Relaxed surfaces of FeSiCa2Li4O8 (P-42m)

Miller indices refer to the conventional cell with roughly a = 5.2 Å, c = 6.4 Å. A slab's termination, or an adsorbate's site, needn't be the most stable one. Unless it was free, the lattice is the bulk crystal's, which may come from another functional.

A (001) slab (4 Ca, 2 Fe, 8 Li, 16 O and 2 Si atoms, net moment 8 μB), relaxed in r2SCAN+U with the first 18 atoms held:
32
Lattice="5.1161 0 0 0 5.1161 0 0 0 27.968" pbc="T T F"
Li 2.558 0 9.507
Li 0 2.558 9.507
O 4.038 1.078 10.204
O 1.078 4.038 10.204
Fe 0 0 11.135
Ca 2.558 2.558 11.135
O 1.078 1.078 12.065
O 4.038 4.038 12.065
Li 2.558 0 12.762
Li 0 2.558 12.762
O 3.541 1.575 13.48
O 1.575 3.541 13.48
Ca 0 0 14.372
Si 2.558 2.558 14.372
O 1.575 1.575 15.263
O 3.541 3.541 15.263
Li 2.558 0 15.981
Li 0 2.558 15.981
Li 2.555 0.009 6.344
O 3.442 1.432 7.043
O 1.682 3.693 7.043
Si 2.56 2.561 7.865
Ca 0 0.001 8.072
O 1.538 1.627 8.792
O 3.579 3.491 8.8
O 4.049 1.009 16.671
O 1.068 4.106 16.673
Ca 2.559 2.557 17.378
Fe 0 0 17.727
O 1.023 1.251 18.46
O 4.094 3.866 18.465
Li 0.002 2.557 19.153

A (001) slab (4 Ca, 2 Fe, 8 Li, 16 O and 2 Si atoms, net moment 8 μB), relaxed in r2SCAN+U with the first 9 atoms held:
32
Lattice="5.1161 0 0 0 5.1161 0 0 0 27.968" pbc="T T F"
Li 0.002 2.557 6.329
O 1.023 1.251 7.023
O 4.094 3.866 7.018
Fe 0 0 7.756
Ca 2.559 2.557 8.104
O 4.049 1.009 8.812
O 1.068 4.106 8.809
Li 2.558 0 9.502
Li 0 2.558 9.502
O 1.583 1.603 10.233
O 3.533 3.513 10.233
Ca 0 0 11.016
Si 2.558 2.558 11.168
O 3.548 1.555 12.018
O 1.568 3.562 12.018
Li 2.558 0.001 12.778
Li 5.115 2.558 12.751
O 1.09 1.114 13.48
O 4.026 4.003 13.48
Fe 0 0 14.311
Ca 2.558 2.558 14.509
O 4.051 1.024 15.326
O 1.064 4.091 15.326
Li 5.115 2.558 16.018
Li 2.557 5.116 16.096
O 1.538 1.646 16.734
O 3.576 3.471 16.734
Ca 5.115 0 17.41
Si 2.558 2.558 17.682
O 3.43 1.418 18.493
O 1.685 3.697 18.494
Li 2.559 5.116 19.214

A (001) slab with H added as an adsorbate (4 Ca, 2 Fe, 1 H, 8 Li, 16 O and 2 Si atoms, net moment 9 μB), relaxed in r2SCAN+U with the first 9 atoms held:
33
Lattice="5.1161 0 0 0 5.1161 0 0 0 27.968" pbc="T T F"
Li 2.555 0.009 6.329
O 3.442 1.432 7.029
O 1.682 3.693 7.029
Si 2.56 2.561 7.851
Ca 0 0.001 8.057
O 1.538 1.627 8.777
O 3.579 3.491 8.785
Li 2.558 0 9.492
Li 0 2.558 9.492
O 4.045 0.961 10.156
O 1.066 4.16 10.162
Ca 2.562 2.576 11.142
Fe 0.001 0.024 11.241
O 1.065 1.015 12.285
O 4.05 4.182 12.285
Li 2.554 0.038 12.932
Li 0.015 2.598 12.91
O 3.553 1.642 13.516
O 1.568 3.558 13.565
Si 2.576 2.592 14.426
Ca 0.002 0.053 14.519
O 1.634 1.612 15.37
O 3.545 3.553 15.358
Li 2.597 0.003 16.07
Li 0.041 2.609 16.05
O 4.128 1.053 16.712
O 1.086 4.101 16.812
Ca 2.59 2.541 17.443
Fe 0.141 0.159 17.857
O 1.163 1.377 18.816
O 4.044 3.964 18.928
Li 0.13 2.673 19.445
H 3.394 4.5 19.395

A (001) slab with H added as an adsorbate (4 Ca, 2 Fe, 1 H, 8 Li, 16 O and 2 Si atoms, net moment 9 μB), relaxed in r2SCAN+U with the first 9 atoms held:
33
Lattice="5.1161 0 0 0 5.1161 0 0 0 27.968" pbc="T T F"
Li 0.002 2.557 6.329
O 1.023 1.251 7.023
O 4.094 3.866 7.018
Fe 0 0 7.756
Ca 2.559 2.557 8.104
O 4.049 1.009 8.812
O 1.068 4.106 8.809
Li 2.558 0 9.502
Li 0 2.558 9.502
O 1.584 1.597 10.229
O 3.53 3.516 10.253
Ca 0.007 0.006 11.116
Si 2.551 2.55 11.159
O 3.524 1.562 12.05
O 1.568 3.524 12.053
Li 5.092 2.55 12.714
Li 2.556 5.093 12.707
O 1.06 1.05 13.373
O 4.011 4.016 13.458
Ca 2.523 2.532 14.244
Fe 5.107 0.003 14.434
O 4.053 1.09 15.613
O 1.06 4.052 15.628
Li 4.957 2.652 16.134
Li 2.641 5.019 16.059
O 3.536 3.613 17.136
Ca 0.053 0.02 17.405
O 1.604 1.612 17.578
Si 2.463 2.882 18.097
O 1.561 3.98 18.862
Li 2.28 0.508 19.093
O 3.467 1.96 19.196
H 4.226 2.431 19.553

A (001) slab with H added as an adsorbate (4 Ca, 2 Fe, 1 H, 8 Li, 16 O and 2 Si atoms, net moment 9 μB), relaxed in r2SCAN+U with the first 9 atoms held:
33
Lattice="5.1161 0 0 0 5.1161 0 0 0 27.968" pbc="T T F"
Li 0.002 2.557 6.329
O 1.023 1.251 7.023
O 4.094 3.866 7.018
Fe 0 0 7.756
Ca 2.559 2.557 8.104
O 4.049 1.009 8.812
O 1.068 4.106 8.809
Li 2.558 0 9.502
Li 0 2.558 9.502
O 3.536 3.517 10.229
O 1.582 1.604 10.253
Ca 5.114 5.106 11.127
Si 2.57 2.563 11.156
O 3.547 1.581 12.046
O 1.609 3.548 12.064
Li 2.585 0.023 12.717
Li 0.024 2.546 12.691
O 1.082 1.09 13.442
O 4.093 4.056 13.352
Ca 2.574 2.602 14.221
Fe 0.101 5.021 14.431
O 1.147 3.938 15.545
O 4.021 0.828 15.691
H 3.838 1.699 16.14
Li 0.364 2.449 16.283
Li 2.556 4.854 16.36
O 3.702 3.102 16.918
O 1.592 1.374 17.178
Ca 0.063 4.877 17.673
Si 2.669 2.328 17.994
O 1.87 3.56 18.728
O 3.575 1.251 18.843
Li 2.607 5.002 19.514

A (001) slab with H added as an adsorbate (4 Ca, 2 Fe, 1 H, 8 Li, 16 O and 2 Si atoms, net moment 9 μB), relaxed in r2SCAN+U with the first 9 atoms held:
33
Lattice="5.1161 0 0 0 5.1161 0 0 0 27.968" pbc="T T F"
Li 2.555 0.009 6.329
O 3.442 1.432 7.029
O 1.682 3.693 7.029
Si 2.56 2.561 7.851
Ca 0 0.001 8.057
O 1.538 1.627 8.777
O 3.579 3.491 8.785
Li 2.558 0 9.492
Li 0 2.558 9.492
O 4.047 1.042 10.184
O 1.079 4.081 10.233
Ca 2.557 2.539 11.059
Fe 5.103 0.014 11.188
O 4.009 4.024 12.023
O 1.044 1.125 12.083
Li 2.532 5.111 12.73
Li 5.103 2.62 12.803
O 3.493 1.557 13.426
O 1.581 3.603 13.585
Ca 5.109 0.105 14.421
Si 2.599 2.566 14.369
O 3.683 3.489 15.198
O 1.636 1.637 15.345
Li 2.707 5.009 15.872
Li 5.106 2.491 16.103
O 4.17 0.891 16.516
O 1.479 4.208 17.145
Ca 2.578 2.183 17.564
H 2.175 4.412 17.814
Fe 5.03 0.034 17.943
O 3.914 3.796 18.55
O 0.866 1.345 18.81
Li 5.056 2.72 19.461

A (001) slab with H added as an adsorbate (4 Ca, 2 Fe, 1 H, 8 Li, 16 O and 2 Si atoms, net moment 9 μB), relaxed in r2SCAN+U with the first 9 atoms held:
33
Lattice="5.1161 0 0 0 5.1161 0 0 0 27.968" pbc="T T F"
Li 2.555 0.009 6.329
O 3.442 1.432 7.029
O 1.682 3.693 7.029
Si 2.56 2.561 7.851
Ca 0 0.001 8.057
O 1.538 1.627 8.777
O 3.579 3.491 8.785
Li 2.558 0 9.492
Li 0 2.558 9.492
O 4.051 1.041 10.198
O 1.065 4.078 10.206
Ca 2.559 2.558 11.031
Fe 5.114 0.004 11.197
O 1.089 1.112 12.037
O 4.016 4.017 12.033
Li 2.551 0.003 12.734
Li 5.115 2.571 12.743
O 3.546 1.569 13.473
O 1.562 3.56 13.498
Si 2.564 2.563 14.337
Ca 5.112 0.019 14.514
O 1.606 1.598 15.285
O 3.537 3.523 15.271
Li 0.014 2.579 15.959
Li 2.576 5.096 15.964
O 4.1 1.026 16.635
O 1.055 4.085 16.723
Ca 2.557 2.513 17.358
Fe 0.112 0.135 17.784
O 1.132 1.353 18.738
O 4.011 3.938 18.836
H 3.367 4.474 19.31
Li 0.1 2.651 19.35
